Relaxed structures: SiGeSb2Se6

The Ge and Si atoms of SiGeSb2Se6 were arranged in different patterns on the sites that they share. All patterns used one cell of 20 atoms with 4 of these sites, and the atoms and the lattice relaxed.

SiGeSb2Se6 (R3), relaxed in HSE06+D3 (VASP):
{"group": "R3", "cell": {"a": 6.716, "c": 20.753}, "sites": [["Ge", "3a", 0, 0, 0.5534], ["Sb", "3a", 0, 0, 0.1684], ["Sb", "3a", 0, 0, 0.8341], ["Se", "9b", 0.0008, 0.3261, 0.4121], ["Se", "9b", 0.0035, 0.6698, 0.9221], ["Si", "3a", 0, 0, 0.4415]]}

SiGeSb2Se6 (R3), relaxed in BEEF-vdW (VASP):
{"group": "R3", "cell": {"a": 6.858, "c": 21.926}, "sites": [["Ge", "3a", 0, 0, 0.5509], ["Sb", "3a", 0, 0, 0.1689], ["Sb", "3a", 0, 0, 0.8343], ["Se", "9b", 0.0008, 0.3234, 0.4149], ["Se", "9b", 0.0028, 0.6691, 0.9193], ["Si", "3a", 0, 0, 0.4433]]}

SiGeSb2Se6 (R-3), R-3 order with 100% unlike pairs, relaxed in rev-vdW-DF2 (VASP):
{"group": "R-3", "cell": {"a": 6.778, "c": 40.12}, "sites": [["Ge", "6c", 0, 0, 0.278], ["Sb", "6c", 0, 0, 0.0824], ["Sb", "6c", 0, 0, 0.4159], ["Se", "18f", 0.0001, 0.6731, 0.7962], ["Se", "18f", 0.0006, 0.662, 0.2971], ["Si", "6c", 0, 0, 0.2195]]}

SiGeSb2Se6 (R-3), R-3 order with 100% unlike pairs, relaxed in r2SCAN+D3(BJ) (VASP):
{"group": "R-3", "cell": {"a": 6.729, "c": 40.595}, "sites": [["Ge", "6c", 0, 0, 0.2773], ["Sb", "6c", 0, 0, 0.0825], ["Sb", "6c", 0, 0, 0.4161], ["Se", "18f", 0.0003, 0.3255, 0.7952], ["Se", "18f", 0.0006, 0.3365, 0.2958], ["Si", "6c", 0, 0, 0.22]]}

SiGeSb2Se6 (R-3), R-3 order with 100% unlike pairs, relaxed in BEEF-vdW (VASP):
{"group": "R-3", "cell": {"a": 6.856, "c": 43.837}, "sites": [["Ge", "6c", 0, 0, 0.2752], ["Sb", "6c", 0, 0, 0.0833], ["Sb", "6c", 0, 0, 0.4158], ["Se", "18f", 0.001, 0.6645, 0.2927], ["Se", "18f", 0.001, 0.6775, 0.7928], ["Si", "6c", 0, 0, 0.2214]]}

SiGeSb2Se6 (R-3), R-3 order with 0% unlike pairs, relaxed in HSE06+D3 (VASP):
{"group": "R-3", "cell": {"a": 6.717, "c": 41.535}, "sites": [["Ge", "6c", 0, 0, 0.0286], ["Sb", "6c", 0, 0, 0.166], ["Sb", "6c", 0, 0, 0.3331], ["Se", "18f", 0.0013, 0.6632, 0.9554], ["Se", "18f", 0.0028, 0.3264, 0.5436], ["Si", "6c", 0, 0, 0.4726]]}

SiGeSb2Se6 (R-3), R-3 order with 0% unlike pairs, relaxed in rev-vdW-DF2 (VASP):
{"group": "R-3", "cell": {"a": 6.777, "c": 40.117}, "sites": [["Ge", "6c", 0, 0, 0.4701], ["Sb", "6c", 0, 0, 0.1667], ["Sb", "6c", 0, 0, 0.3332], ["Se", "18f", 0.0009, 0.3398, 0.4528], ["Se", "18f", 0.0016, 0.6747, 0.0461], ["Si", "6c", 0, 0, 0.0286]]}

SiGeSb2Se6 (R-3), R-3 order with 0% unlike pairs, relaxed in r2SCAN+D3(BJ) (VASP):
{"group": "R-3", "cell": {"a": 6.729, "c": 40.582}, "sites": [["Ge", "6c", 0, 0, 0.0293], ["Sb", "6c", 0, 0, 0.1668], ["Sb", "6c", 0, 0, 0.3332], ["Se", "18f", 0.0007, 0.6632, 0.954], ["Se", "18f", 0.002, 0.3257, 0.545], ["Si", "6c", 0, 0, 0.4719]]}

SiGeSb2Se6 (R-3), R-3 order with 0% unlike pairs, relaxed in BEEF-vdW (VASP):
{"group": "R-3", "cell": {"a": 6.857, "c": 44.023}, "sites": [["Ge", "6c", 0, 0, 0.4725], ["Sb", "6c", 0, 0, 0.1688], ["Sb", "6c", 0, 0, 0.3352], ["Se", "18f", 0.0004, 0.3277, 0.7901], ["Se", "18f", 0.0062, 0.6812, 0.0422], ["Si", "6c", 0, 0, 0.0261]]}
